Relaxed structures from a DFT study of these cases:
- a layer of atomic O on the Al-terminated θ-CuAl2(001) surface; 5.5 O atoms/nm²
- subsurface interstitial O under the Al-terminated θ-CuAl2(001) surface
- inward diffusion of O at the Al-terminated θ-CuAl2(001) surface
- outward diffusion of O at the Al-terminated θ-CuAl2(001) surface
- the transition state for diffusion of O into the Al-terminated θ-CuAl2(001) surface

They can include metastable forms, forms that only their symmetry keeps from distorting, and reference structures, such as a clean host or a free molecule. Many lattices were held, and may come from another functional. Learned potentials proposed many of the starting structures, and made any amorphous part.

A slab (48 Al, 20 Cu and 4 O atoms), relaxed in rev-vdW-DF2 with the first 24 atoms held:
72
Lattice="8.5418 0 0 0 8.5418 0 0 0 25.7" pbc="T T F"
Al 2.135 0.783 5.5
Al 5.054 2.135 5.5
Al 7.758 2.135 5.5
Al 2.135 3.488 5.5
Al 6.406 5.054 5.5
Al 0.783 6.406 5.5
Al 3.488 6.406 5.5
Al 6.406 7.758 5.5
Cu 0 0 6.717
Cu 4.271 0 6.717
Cu 0 4.271 6.717
Cu 4.271 4.271 6.717
Al 6.406 0.783 7.934
Al 0.783 2.135 7.934
Al 3.488 2.135 7.934
Al 6.406 3.488 7.934
Al 2.135 5.054 7.934
Al 5.054 6.406 7.934
Al 7.758 6.406 7.934
Al 2.135 7.758 7.934
Cu 0 0 9.15
Cu 4.271 0 9.15
Cu 0 4.271 9.15
Cu 4.271 4.271 9.15
Al 2.143 0.772 10.348
Al 6.414 7.772 10.348
Al 5.058 2.138 10.355
Al 7.793 2.148 10.368
Al 2.143 3.506 10.375
Al 6.413 5.039 10.373
Al 0.787 6.405 10.355
Al 3.522 6.396 10.368
Cu 0.01 0.007 11.556
Cu 0.012 4.283 11.577
Cu 4.283 4.262 11.577
Cu 4.281 8.537 11.556
Al 6.409 0.816 12.739
Al 2.138 7.73 12.739
Al 3.503 2.149 12.78
Al 0.815 2.162 12.764
Al 6.419 3.502 12.794
Al 2.147 5.044 12.794
Al 5.086 6.382 12.764
Al 7.774 6.396 12.78
Cu 0.009 0.024 13.955
Cu 4.281 8.521 13.955
Cu 0.018 4.261 14.056
Cu 4.289 4.284 14.056
Al 2.169 0.762 15.099
Al 7.669 2.159 15.104
Al 3.398 6.386 15.104
Al 6.439 7.781 15.099
Al 4.97 2.118 15.175
Al 2.167 3.475 15.154
Al 6.437 5.068 15.154
Al 0.699 6.426 15.174
Cu 0.053 0.158 16.402
Cu 4.324 8.386 16.402
Cu 4.311 4.202 16.667
Cu 0.04 4.342 16.667
Al 1.042 2.228 17.377
Al 6.511 3.265 17.441
Al 2.24 5.28 17.44
Al 5.313 6.317 17.377
Al 6.502 0.24 17.675
Al 8.37 6.62 17.75
Al 2.231 8.304 17.676
Al 4.099 1.924 17.751
O 2.422 1.507 18.422
O 5.887 1.801 18.436
O 1.616 6.744 18.436
O 6.693 7.038 18.422

A slab (48 Al, 20 Cu and 4 O atoms), relaxed in rev-vdW-DF2 with the first 24 atoms held:
72
Lattice="8.5418 0 0 0 8.5418 0 0 0 25.7" pbc="T T F"
Al 2.135 0.783 5.5
Al 5.054 2.135 5.5
Al 7.758 2.135 5.5
Al 2.135 3.488 5.5
Al 6.406 5.054 5.5
Al 0.783 6.406 5.5
Al 3.488 6.406 5.5
Al 6.406 7.758 5.5
Cu 0 0 6.717
Cu 4.271 0 6.717
Cu 0 4.271 6.717
Cu 4.271 4.271 6.717
Al 6.406 0.783 7.934
Al 0.783 2.135 7.934
Al 3.488 2.135 7.934
Al 6.406 3.488 7.934
Al 2.135 5.054 7.934
Al 5.054 6.406 7.934
Al 7.758 6.406 7.934
Al 2.135 7.758 7.934
Cu 0 0 9.15
Cu 4.271 0 9.15
Cu 0 4.271 9.15
Cu 4.271 4.271 9.15
Al 5.045 2.124 10.348
Al 2.124 3.497 10.347
Al 6.417 5.046 10.347
Al 3.496 6.418 10.347
Al 2.129 0.764 10.381
Al 7.778 2.13 10.381
Al 0.763 6.412 10.381
Al 6.411 7.779 10.381
Cu 4.271 4.271 11.532
Cu -0.001 0 11.593
Cu 4.27 0 11.57
Cu -0.001 4.271 11.57
Al 3.452 2.114 12.739
Al 6.427 3.453 12.738
Al 2.113 5.088 12.739
Al 5.088 6.428 12.738
Al 6.422 0.767 12.813
Al 0.766 2.119 12.813
Al 7.775 6.423 12.813
Al 2.118 7.775 12.812
Cu 4.27 4.271 13.877
Cu 4.27 -0.001 14.017
Cu -0.001 4.271 14.017
Cu -0.001 0 14.115
Al 5.03 2.115 15.106
Al 2.115 3.512 15.106
Al 6.425 5.03 15.106
Al 3.511 6.425 15.105
Al 2.153 0.817 15.186
Al 7.725 2.154 15.186
Al 0.817 6.389 15.186
Al 6.388 7.724 15.185
Cu 4.27 4.27 16.236
Cu 0 4.271 16.581
Cu 4.271 8.541 16.58
Cu 0 8.541 16.757
Al 6.418 0.976 17.435
Al 0.977 2.123 17.436
Al 7.565 6.418 17.436
Al 2.124 7.564 17.436
Al 4.02 2.254 17.67
Al 6.286 4.02 17.67
Al 2.255 4.521 17.671
Al 4.521 6.286 17.67
O 5.769 2.426 18.423
O 2.427 2.772 18.424
O 6.115 5.768 18.424
O 2.773 6.114 18.424

A slab (48 Al, 20 Cu and 4 O atoms), relaxed in rev-vdW-DF2 with the first 24 atoms held:
72
Lattice="8.5418 0 0 0 8.5418 0 0 0 25.7" pbc="T T F"
Al 2.135 0.783 5.5
Al 5.054 2.135 5.5
Al 7.758 2.135 5.5
Al 2.135 3.488 5.5
Al 6.406 5.054 5.5
Al 0.783 6.406 5.5
Al 3.488 6.406 5.5
Al 6.406 7.758 5.5
Cu 0 0 6.717
Cu 4.271 0 6.717
Cu 0 4.271 6.717
Cu 4.271 4.271 6.717
Al 6.406 0.783 7.934
Al 0.783 2.135 7.934
Al 3.488 2.135 7.934
Al 6.406 3.488 7.934
Al 2.135 5.054 7.934
Al 5.054 6.406 7.934
Al 7.758 6.406 7.934
Al 2.135 7.758 7.934
Cu 0 0 9.15
Cu 4.271 0 9.15
Cu 0 4.271 9.15
Cu 4.271 4.271 9.15
Al 5.034 2.132 10.341
Al 2.128 0.774 10.37
Al 7.786 2.137 10.362
Al 2.12 3.5 10.359
Al 6.412 5.047 10.364
Al 0.763 6.411 10.391
Al 3.499 6.415 10.354
Al 6.411 7.77 10.383
Cu 4.254 4.271 11.546
Cu 0.004 0.012 11.591
Cu 4.257 0.006 11.566
Cu 8.539 4.267 11.581
Al 6.415 0.81 12.744
Al 3.454 2.128 12.735
Al 6.417 3.492 12.739
Al 5.091 6.421 12.726
Al 0.737 2.135 12.819
Al 2.105 5.068 12.758
Al 7.775 6.418 12.8
Al 2.115 7.766 12.795
Cu 4.265 4.284 13.918
Cu 4.259 8.54 13.99
Cu 8.528 4.278 14.056
Cu 0.005 8.541 14.091
Al 5.034 2.125 15.113
Al 2.099 3.468 15.103
Al 3.481 6.427 15.124
Al 6.384 8.005 15.131
Al 2.139 0.761 15.173
Al 6.395 4.799 15.187
Al 0.834 6.389 15.199
Al 7.77 2.127 15.264
O 6.531 6.434 15.96
Cu 4.191 4.268 16.307
Cu 4.248 0.022 16.529
Cu 8.498 4.196 16.683
Cu 8.516 0.061 16.791
Al 6.358 0.967 17.495
Al 1.195 2.113 17.499
Al 7.529 6.417 17.527
Al 2.111 7.741 17.496
Al 2.15 4.759 17.565
Al 3.901 2.249 17.685
Al 4.498 6.345 17.698
Al 6.207 4.008 17.79
O 2.732 6.273 18.442
O 5.695 2.391 18.469
O 6.046 5.756 18.508

A slab (48 Al, 20 Cu and 4 O atoms), relaxed in rev-vdW-DF2 with the first 24 atoms held:
72
Lattice="8.5418 0 0 0 8.5418 0 0 0 25.7" pbc="T T F"
Al 2.135 0.783 5.5
Al 5.054 2.135 5.5
Al 7.758 2.135 5.5
Al 2.135 3.488 5.5
Al 6.406 5.054 5.5
Al 0.783 6.406 5.5
Al 3.488 6.406 5.5
Al 6.406 7.758 5.5
Cu 0 0 6.717
Cu 4.271 0 6.717
Cu 0 4.271 6.717
Cu 4.271 4.271 6.717
Al 6.406 0.783 7.934
Al 0.783 2.135 7.934
Al 3.488 2.135 7.934
Al 6.406 3.488 7.934
Al 2.135 5.054 7.934
Al 5.054 6.406 7.934
Al 7.758 6.406 7.934
Al 2.135 7.758 7.934
Cu 0 0 9.15
Cu 4.271 0 9.15
Cu 0 4.271 9.15
Cu 4.271 4.271 9.15
Al 2.125 0.781 10.336
Al 5.042 2.13 10.34
Al 2.127 3.503 10.343
Al 3.487 6.412 10.323
Al 7.767 2.139 10.354
Al 6.413 5.041 10.354
Al 0.758 6.414 10.372
Al 6.411 7.767 10.354
Cu 4.271 0.003 11.562
Cu 8.536 0.022 11.571
Cu 0 4.269 11.584
Cu 4.275 4.271 11.553
Al 3.457 2.131 12.743
Al 2.127 5.085 12.719
Al 5.061 6.427 12.747
Al 2.125 7.757 12.727
Al 6.423 0.81 12.755
Al 0.761 2.132 12.831
Al 6.436 3.497 12.762
Al 7.755 6.432 12.776
Cu 4.262 4.284 13.927
Cu 0.006 4.296 14.033
Cu 4.262 8.537 13.995
Cu 8.534 0.014 14.064
Al 2.177 0.85 15.013
Al 5.319 2.105 15.011
Al 0.937 6.448 14.992
Al 6.416 5.051 15.118
Al 6.392 7.762 15.066
Al 2.135 3.637 15.175
Al 3.634 6.431 15.249
Al 8.095 2.173 15.402
Cu 4.356 4.042 16.271
Cu 4.394 0.357 16.515
Cu 0.065 4.562 16.533
Cu 0.231 8.439 16.72
O 3.696 6.999 17.077
Al 6.69 0.99 17.39
Al 7.287 6.591 17.404
Al 1.857 6.807 17.554
Al 1.961 1.27 17.681
Al 6.572 4.001 17.685
Al 4.371 2.307 17.912
Al 2.018 3.922 17.88
Al 4.303 5.606 18.049
O 6.154 2.417 18.495
O 6.044 5.684 18.505
O 2.58 5.49 18.708

A slab (48 Al, 20 Cu and 4 O atoms), relaxed in rev-vdW-DF2 with the first 24 atoms held:
72
Lattice="8.5418 0 0 0 8.5418 0 0 0 25.7" pbc="T T F"
Al 2.135 0.783 5.5
Al 5.054 2.135 5.5
Al 7.758 2.135 5.5
Al 2.135 3.488 5.5
Al 6.406 5.054 5.5
Al 0.783 6.406 5.5
Al 3.488 6.406 5.5
Al 6.406 7.758 5.5
Cu 0 0 6.717
Cu 4.271 0 6.717
Cu 0 4.271 6.717
Cu 4.271 4.271 6.717
Al 6.406 0.783 7.934
Al 0.783 2.135 7.934
Al 3.488 2.135 7.934
Al 6.406 3.488 7.934
Al 2.135 5.054 7.934
Al 5.054 6.406 7.934
Al 7.758 6.406 7.934
Al 2.135 7.758 7.934
Cu 0 0 9.15
Cu 4.271 0 9.15
Cu 0 4.271 9.15
Cu 4.271 4.271 9.15
Al 2.119 3.516 10.346
Al 3.491 6.415 10.343
Al 2.126 0.768 10.357
Al 5.041 2.132 10.353
Al 7.768 2.135 10.368
Al 6.409 5.039 10.369
Al 0.755 6.41 10.379
Al 6.41 7.786 10.387
Cu 4.257 4.279 11.545
Cu 8.531 4.279 11.579
Cu 0.002 8.539 11.593
Cu 4.258 8.54 11.566
Al 3.44 2.124 12.705
Al 6.417 0.785 12.786
Al 0.744 2.13 12.772
Al 6.415 3.46 12.754
Al 2.104 5.075 12.757
Al 5.052 6.42 12.755
Al 7.771 6.417 12.831
Al 2.115 7.769 12.808
Cu 4.266 4.266 13.916
Cu 4.283 0.016 13.999
Cu 8.524 4.283 14.049
Cu 8.526 8.533 14.098
Al 4.853 2.148 15.122
Al 2.105 3.495 15.104
Al 3.467 6.451 15.112
Al 6.384 7.676 15.146
Al 2.141 0.739 15.184
Al 6.395 5.022 15.151
Al 0.772 6.41 15.25
Al 8.105 2.149 15.262
O 6.461 2.076 15.933
Cu 4.164 4.335 16.3
Cu 4.241 8.532 16.524
Cu 8.492 4.329 16.669
Cu 8.511 8.522 16.799
Al 6.335 1.029 17.458
Al 1.127 2.136 17.538
Al 7.485 6.453 17.483
Al 2.145 4.788 17.603
Al 2.125 7.81 17.59
Al 3.849 2.274 17.7
Al 6.17 4.051 17.728
Al 4.467 6.378 17.7
O 5.632 2.45 18.46
O 6.033 5.828 18.469
O 2.739 6.304 18.479

A slab (48 Al, 20 Cu and 4 O atoms), relaxed in rev-vdW-DF2 with the first 24 atoms held:
72
Lattice="8.5418 0 0 0 8.5418 0 0 0 25.7" pbc="T T F"
Al 2.135 0.783 5.5
Al 5.054 2.135 5.5
Al 7.758 2.135 5.5
Al 2.135 3.488 5.5
Al 6.406 5.054 5.5
Al 0.783 6.406 5.5
Al 3.488 6.406 5.5
Al 6.406 7.758 5.5
Cu 0 0 6.717
Cu 4.271 0 6.717
Cu 0 4.271 6.717
Cu 4.271 4.271 6.717
Al 6.406 0.783 7.934
Al 0.783 2.135 7.934
Al 3.488 2.135 7.934
Al 6.406 3.488 7.934
Al 2.135 5.054 7.934
Al 5.054 6.406 7.934
Al 7.758 6.406 7.934
Al 2.135 7.758 7.934
Cu 0 0 9.15
Cu 4.271 0 9.15
Cu 0 4.271 9.15
Cu 4.271 4.271 9.15
Al 2.129 0.768 10.338
Al 2.125 3.481 10.316
Al 3.475 6.413 10.33
Al 5.045 2.129 10.355
Al 7.773 2.133 10.39
Al 6.418 5.036 10.36
Al 0.77 6.414 10.364
Al 6.417 7.784 10.393
Cu 4.26 4.284 11.542
Cu 0.011 4.289 11.581
Cu 0.01 8.533 11.602
Cu 4.26 8.527 11.571
Al 3.468 2.119 12.74
Al 6.437 3.48 12.749
Al 5.13 6.418 12.722
Al 6.436 0.782 12.808
Al 0.743 2.125 12.831
Al 2.12 4.843 12.752
Al 7.746 6.419 12.817
Al 2.12 7.992 12.805
O 2.165 6.397 13.77
Cu 4.319 4.228 13.906
Cu 4.332 0.046 13.997
Cu 8.511 0.033 14.129
Cu 8.513 4.237 14.054
Al 5.055 2.149 15.13
Al 2.117 3.423 15.121
Al 6.407 5.013 15.147
Al 3.605 6.449 15.081
Al 2.156 0.797 15.208
Al 0.765 6.404 15.197
Al 6.408 7.707 15.198
Al 7.757 2.155 15.289
Cu 4.187 4.341 16.273
Cu 4.287 0.012 16.5
Cu 8.456 4.272 16.627
Cu 8.462 0.05 16.763
Al 6.338 1.064 17.425
Al 1.152 2.156 17.492
Al 2.114 4.908 17.453
Al 7.564 6.44 17.525
Al 2.106 7.772 17.455
Al 3.857 2.289 17.654
Al 6.174 4.07 17.713
Al 4.501 6.399 17.709
O 5.657 2.468 18.431
O 2.752 6.333 18.44
O 6.069 5.82 18.471

A slab (48 Al, 20 Cu and 4 O atoms), relaxed in rev-vdW-DF2 with the first 24 atoms held:
72
Lattice="8.5418 0 0 0 8.5418 0 0 0 25.7" pbc="T T F"
Al 2.135 0.783 5.5
Al 5.054 2.135 5.5
Al 7.758 2.135 5.5
Al 2.135 3.488 5.5
Al 6.406 5.054 5.5
Al 0.783 6.406 5.5
Al 3.488 6.406 5.5
Al 6.406 7.758 5.5
Cu 0 0 6.717
Cu 4.271 0 6.717
Cu 0 4.271 6.717
Cu 4.271 4.271 6.717
Al 6.406 0.783 7.934
Al 0.783 2.135 7.934
Al 3.488 2.135 7.934
Al 6.406 3.488 7.934
Al 2.135 5.054 7.934
Al 5.054 6.406 7.934
Al 7.758 6.406 7.934
Al 2.135 7.758 7.934
Cu 0 0 9.15
Cu 4.271 0 9.15
Cu 0 4.271 9.15
Cu 4.271 4.271 9.15
Al 5.066 2.133 10.309
Al 7.784 2.135 10.342
Al 2.123 3.492 10.344
Al 3.498 6.42 10.35
Al 2.126 0.781 10.354
Al 6.412 5.048 10.363
Al 0.76 6.416 10.398
Al 6.412 7.785 10.391
Cu 4.253 4.272 11.545
Cu 0.007 0.022 11.607
Cu 4.25 0.016 11.571
Cu 0.002 4.261 11.588
Al 3.674 2.136 12.739
Al 2.1 5.125 12.731
Al 5.065 6.434 12.743
Al 6.414 0.784 12.827
Al 0.51 2.134 12.847
Al 6.412 3.487 12.779
Al 7.769 6.432 12.827
Al 2.107 7.737 12.793
O 2.13 2.162 13.791
Cu 4.283 4.327 13.911
Cu 4.295 8.524 14.007
Cu 8.486 4.333 14.055
Cu 8.489 8.518 14.132
Al 5.09 2.143 15.144
Al 2.077 3.608 15.096
Al 3.472 6.439 15.129
Al 2.131 0.722 15.151
Al 6.378 5.018 15.166
Al 6.368 7.701 15.198
Al 7.745 2.166 15.316
Al 0.795 6.416 15.271
Cu 4.178 4.278 16.286
Cu 4.275 0.016 16.512
Cu 8.49 4.282 16.638
Cu 8.5 0.015 16.754
Al 6.368 1.016 17.43
Al 1.164 2.13 17.452
Al 7.479 6.443 17.456
Al 2.161 4.754 17.628
Al 2.148 7.834 17.58
Al 3.879 2.245 17.675
Al 6.2 4.017 17.71
Al 4.474 6.355 17.674
O 5.693 2.419 18.439
O 6.036 5.777 18.448
O 2.747 6.303 18.459

A slab (48 Al, 20 Cu and 4 O atoms), relaxed in rev-vdW-DF2 with the first 24 atoms held:
72
Lattice="8.5418 0 0 0 8.5418 0 0 0 25.7" pbc="T T F"
Al 2.135 0.783 5.5
Al 5.054 2.135 5.5
Al 7.758 2.135 5.5
Al 2.135 3.488 5.5
Al 6.406 5.054 5.5
Al 0.783 6.406 5.5
Al 3.488 6.406 5.5
Al 6.406 7.758 5.5
Cu 0 0 6.717
Cu 4.271 0 6.717
Cu 0 4.271 6.717
Cu 4.271 4.271 6.717
Al 6.406 0.783 7.934
Al 0.783 2.135 7.934
Al 3.488 2.135 7.934
Al 6.406 3.488 7.934
Al 2.135 5.054 7.934
Al 5.054 6.406 7.934
Al 7.758 6.406 7.934
Al 2.135 7.758 7.934
Cu 0 0 9.15
Cu 4.271 0 9.15
Cu 0 4.271 9.15
Cu 4.271 4.271 9.15
Al 6.411 5.061 10.343
Al 3.478 6.414 10.311
Al 2.128 0.77 10.388
Al 5.042 2.129 10.352
Al 7.788 2.132 10.387
Al 2.12 3.503 10.368
Al 0.76 6.412 10.353
Al 6.413 7.775 10.371
Cu 4.28 4.276 11.546
Cu 8.521 4.285 11.589
Cu 4.289 8.538 11.573
Cu 8.529 8.534 11.609
Al 3.464 2.115 12.723
Al 4.845 6.416 12.748
Al 6.432 0.821 12.81
Al 0.745 2.123 12.808
Al 6.427 3.426 12.751
Al 2.114 5.075 12.753
Al 8.013 6.418 12.842
Al 2.125 7.777 12.811
O 6.398 6.389 13.769
Cu 4.232 4.222 13.913
Cu 4.252 0.041 14.012
Cu 0.04 0.042 14.129
Cu 0.043 4.224 14.056
Al 5.081 2.136 15.123
Al 2.141 3.466 15.109
Al 6.426 4.933 15.101
Al 3.449 6.444 15.15
Al 2.175 0.776 15.209
Al 6.417 7.795 15.156
Al 7.783 2.147 15.301
Al 0.801 6.402 15.283
Cu 4.26 4.337 16.282
Cu 4.323 0.005 16.524
Cu 8.488 4.293 16.62
Cu 8.524 0.058 16.771
Al 7.498 6.475 17.427
Al 6.382 0.99 17.502
Al 1.211 2.174 17.471
Al 2.174 4.837 17.509
Al 2.149 7.799 17.523
Al 3.948 2.293 17.657
Al 6.249 4.045 17.737
Al 4.521 6.383 17.708
O 2.763 6.316 18.449
O 5.73 2.44 18.457
O 6.088 5.809 18.467

A slab (48 Al, 20 Cu and 4 O atoms), relaxed in rev-vdW-DF2 with the first 24 atoms held:
72
Lattice="8.5418 0 0 0 8.5418 0 0 0 25.7" pbc="T T F"
Al 2.135 0.783 5.5
Al 5.054 2.135 5.5
Al 7.758 2.135 5.5
Al 2.135 3.488 5.5
Al 6.406 5.054 5.5
Al 0.783 6.406 5.5
Al 3.488 6.406 5.5
Al 6.406 7.758 5.5
Cu 0 0 6.717
Cu 4.271 0 6.717
Cu 0 4.271 6.717
Cu 4.271 4.271 6.717
Al 6.406 0.783 7.934
Al 0.783 2.135 7.934
Al 3.488 2.135 7.934
Al 6.406 3.488 7.934
Al 2.135 5.054 7.934
Al 5.054 6.406 7.934
Al 7.758 6.406 7.934
Al 2.135 7.758 7.934
Cu 0 0 9.15
Cu 4.271 0 9.15
Cu 0 4.271 9.15
Cu 4.271 4.271 9.15
Al 5.061 2.135 10.33
Al 6.409 5.049 10.327
Al 6.411 7.765 10.337
Al 2.123 0.772 10.375
Al 7.761 2.136 10.354
Al 2.117 3.511 10.362
Al 0.764 6.408 10.396
Al 3.491 6.413 10.351
Cu 4.267 4.255 11.548
Cu 4.279 0.02 11.561
Cu 8.525 0.02 11.595
Cu 8.52 4.252 11.586
Al 3.398 2.122 12.718
Al 2.092 5.065 12.746
Al 5.057 6.412 12.745
Al 6.413 0.551 12.799
Al 0.789 2.127 12.809
Al 6.409 3.703 12.774
Al 7.779 6.41 12.833
Al 2.103 7.765 12.769
O 6.371 2.132 13.784
Cu 4.201 4.309 13.922
Cu 4.214 8.505 13.973
Cu 0.019 4.309 14.069
Cu 0.016 8.504 14.102
Al 4.925 2.14 15.079
Al 2.106 3.456 15.112
Al 3.475 6.433 15.119
Al 2.141 0.752 15.169
Al 7.811 2.143 15.186
Al 6.389 5.048 15.181
Al 6.392 7.686 15.197
Al 0.795 6.411 15.267
Cu 4.204 4.303 16.311
Cu 4.359 0.041 16.456
Cu 8.458 4.259 16.643
Cu 0.014 0.025 16.722
Al 6.44 1.095 17.358
Al 1.175 2.183 17.51
Al 2.124 4.993 17.452
Al 7.539 6.464 17.466
Al 2.241 8.005 17.607
Al 3.912 2.241 17.691
Al 6.2 4.068 17.747
Al 4.54 6.416 17.657
O 5.707 2.436 18.43
O 2.797 6.43 18.42
O 6.086 5.846 18.465

A slab (48 Al, 20 Cu and 4 O atoms), relaxed in rev-vdW-DF2 with the first 24 atoms held:
72
Lattice="8.5418 0 0 0 8.5418 0 0 0 25.7" pbc="T T F"
Al 2.135 0.783 5.5
Al 5.054 2.135 5.5
Al 7.758 2.135 5.5
Al 2.135 3.488 5.5
Al 6.406 5.054 5.5
Al 0.783 6.406 5.5
Al 3.488 6.406 5.5
Al 6.406 7.758 5.5
Cu 0 0 6.717
Cu 4.271 0 6.717
Cu 0 4.271 6.717
Cu 4.271 4.271 6.717
Al 6.406 0.783 7.934
Al 0.783 2.135 7.934
Al 3.488 2.135 7.934
Al 6.406 3.488 7.934
Al 2.135 5.054 7.934
Al 5.054 6.406 7.934
Al 7.758 6.406 7.934
Al 2.135 7.758 7.934
Cu 0 0 9.15
Cu 4.271 0 9.15
Cu 0 4.271 9.15
Cu 4.271 4.271 9.15
Al 5.033 2.132 10.342
Al 2.127 0.774 10.369
Al 7.786 2.138 10.362
Al 2.121 3.5 10.359
Al 6.412 5.048 10.363
Al 0.763 6.411 10.39
Al 3.499 6.416 10.354
Al 6.411 7.772 10.385
Cu 4.256 4.273 11.546
Cu 0.005 0.014 11.591
Cu 4.256 0.007 11.567
Cu 8.54 4.268 11.58
Al 6.416 0.809 12.746
Al 3.457 2.131 12.736
Al 6.418 3.491 12.738
Al 5.092 6.425 12.726
Al 0.741 2.137 12.819
Al 2.106 5.07 12.754
Al 7.774 6.421 12.798
Al 2.115 7.77 12.797
Cu 4.267 4.287 13.916
Cu 4.261 0.002 13.994
Cu 0.009 0.003 14.092
Cu 8.528 4.279 14.053
Al 5.035 2.129 15.114
Al 2.099 3.481 15.109
Al 3.487 6.431 15.125
Al 6.387 8.015 15.136
Al 2.142 0.773 15.174
Al 6.399 4.807 15.185
Al 0.84 6.387 15.184
Al 7.771 2.131 15.264
O 6.539 6.441 15.961
Cu 4.201 4.272 16.302
Cu 4.239 0.025 16.538
Cu 8.509 4.201 16.681
Cu 8.511 0.07 16.794
Al 6.353 0.965 17.503
Al 1.194 2.107 17.499
Al 7.537 6.419 17.527
Al 2.092 7.692 17.466
Al 2.17 4.715 17.593
Al 3.906 2.259 17.687
Al 4.501 6.344 17.701
Al 6.217 4.011 17.787
O 2.735 6.251 18.44
O 5.7 2.397 18.47
O 6.052 5.757 18.507

A slab (48 Al, 20 Cu and 4 O atoms), relaxed in rev-vdW-DF2 with the first 24 atoms held:
72
Lattice="8.5418 0 0 0 8.5418 0 0 0 25.7" pbc="T T F"
Al 2.135 0.783 5.5
Al 5.054 2.135 5.5
Al 7.758 2.135 5.5
Al 2.135 3.488 5.5
Al 6.406 5.054 5.5
Al 0.783 6.406 5.5
Al 3.488 6.406 5.5
Al 6.406 7.758 5.5
Cu 0 0 6.717
Cu 4.271 0 6.717
Cu 0 4.271 6.717
Cu 4.271 4.271 6.717
Al 6.406 0.783 7.934
Al 0.783 2.135 7.934
Al 3.488 2.135 7.934
Al 6.406 3.488 7.934
Al 2.135 5.054 7.934
Al 5.054 6.406 7.934
Al 7.758 6.406 7.934
Al 2.135 7.758 7.934
Cu 0 0 9.15
Cu 4.271 0 9.15
Cu 0 4.271 9.15
Cu 4.271 4.271 9.15
Al 5.043 2.133 10.347
Al 6.414 5.04 10.344
Al 2.13 0.772 10.371
Al 7.775 2.137 10.366
Al 2.125 3.507 10.357
Al 0.776 6.415 10.376
Al 3.495 6.418 10.35
Al 6.412 7.798 10.37
Cu 4.269 4.271 11.546
Cu 0.002 0.023 11.586
Cu 4.27 0.014 11.567
Cu 8.538 4.266 11.575
Al 3.472 2.13 12.748
Al 2.108 5.102 12.734
Al 5.08 6.423 12.709
Al 7.774 6.424 12.746
Al 6.423 0.796 12.81
Al 0.749 2.134 12.822
Al 6.419 3.484 12.773
Al 2.117 7.769 12.783
Cu 4.246 4.292 13.918
Cu 4.269 0.005 13.995
Cu 0.014 4.266 14.038
Cu 0.008 0.025 14.092
Al 5.085 2.143 15.102
Al 2.137 3.45 15.092
Al 6.421 4.984 15.144
Al 3.662 6.437 15.126
Al 2.168 0.834 15.15
Al 0.441 6.41 15.188
Al 6.415 7.724 15.158
Al 7.785 2.15 15.262
O 2.038 6.441 16.059
Cu 4.271 4.295 16.305
Cu 4.373 0.031 16.496
Cu 8.476 4.23 16.654
Cu 8.514 0.096 16.775
Al 2.169 5.001 17.405
Al 6.4 1.028 17.459
Al 1.248 2.182 17.475
Al 2.202 7.811 17.463
Al 7.634 6.465 17.586
Al 3.946 2.262 17.67
Al 6.246 4.044 17.741
Al 4.578 6.406 17.741
O 5.734 2.438 18.458
O 6.142 5.816 18.483
O 2.849 6.371 18.476

A slab (48 Al, 20 Cu and 4 O atoms), relaxed in rev-vdW-DF2 with the first 24 atoms held:
72
Lattice="8.5418 0 0 0 8.5418 0 0 0 25.7" pbc="T T F"
Al 2.135 0.783 5.5
Al 5.054 2.135 5.5
Al 7.758 2.135 5.5
Al 2.135 3.488 5.5
Al 6.406 5.054 5.5
Al 0.783 6.406 5.5
Al 3.488 6.406 5.5
Al 6.406 7.758 5.5
Cu 0 0 6.717
Cu 4.271 0 6.717
Cu 0 4.271 6.717
Cu 4.271 4.271 6.717
Al 6.406 0.783 7.934
Al 0.783 2.135 7.934
Al 3.488 2.135 7.934
Al 6.406 3.488 7.934
Al 2.135 5.054 7.934
Al 5.054 6.406 7.934
Al 7.758 6.406 7.934
Al 2.135 7.758 7.934
Cu 0 0 9.15
Cu 4.271 0 9.15
Cu 0 4.271 9.15
Cu 4.271 4.271 9.15
Al 2.127 0.78 10.349
Al 5.048 2.141 10.338
Al 6.406 5.059 10.336
Al 3.487 6.421 10.344
Al 7.779 2.138 10.353
Al 2.122 3.521 10.354
Al 0.77 6.414 10.36
Al 6.409 7.788 10.367
Cu 4.265 4.282 11.548
Cu 4.26 0.021 11.556
Cu 8.539 0.007 11.591
Cu 8.518 4.283 11.58
Al 3.428 2.144 12.729
Al 2.106 5.089 12.74
Al 5.051 6.429 12.749
Al 6.398 0.802 12.753
Al 0.758 2.138 12.786
Al 6.39 3.502 12.757
Al 7.757 6.419 12.808
Al 2.117 7.766 12.775
Cu 4.23 4.299 13.928
Cu 4.236 0.018 13.973
Cu 8.526 4.278 14.039
Cu 8.533 8.534 14.088
Al 7.546 2.115 14.989
Al 6.343 7.685 15.044
Al 4.86 2.158 15.124
Al 2.08 3.505 15.129
Al 3.415 6.461 15.091
Al 2.132 0.759 15.205
Al 6.384 4.965 15.165
Al 0.739 6.39 15.204
Cu 4.131 4.369 16.337
Cu 4.267 0.017 16.507
Cu 8.35 3.881 16.549
Cu 8.519 0.502 16.655
O 0.577 6.355 17.24
Al 6.33 1.084 17.409
Al 7.339 6.891 17.404
Al 1.996 7.793 17.545
Al 1.949 4.972 17.585
Al 1.322 2.259 17.673
Al 3.934 2.311 17.72
Al 6.199 4.126 17.743
Al 4.472 6.405 17.703
O 5.698 2.493 18.448
O 6.136 5.92 18.415
O 2.793 6.381 18.493
